Relaxed crystal structures

TiS (P63/mmc), relaxed in PBEsol:
{"group": "P6_3/mmc", "cell": {"a": 3.206, "c": 6.408}, "sites": [["Ti", "2a", 0, 0, 0], ["S", "2c", "1/3", "2/3", 0.25]]}
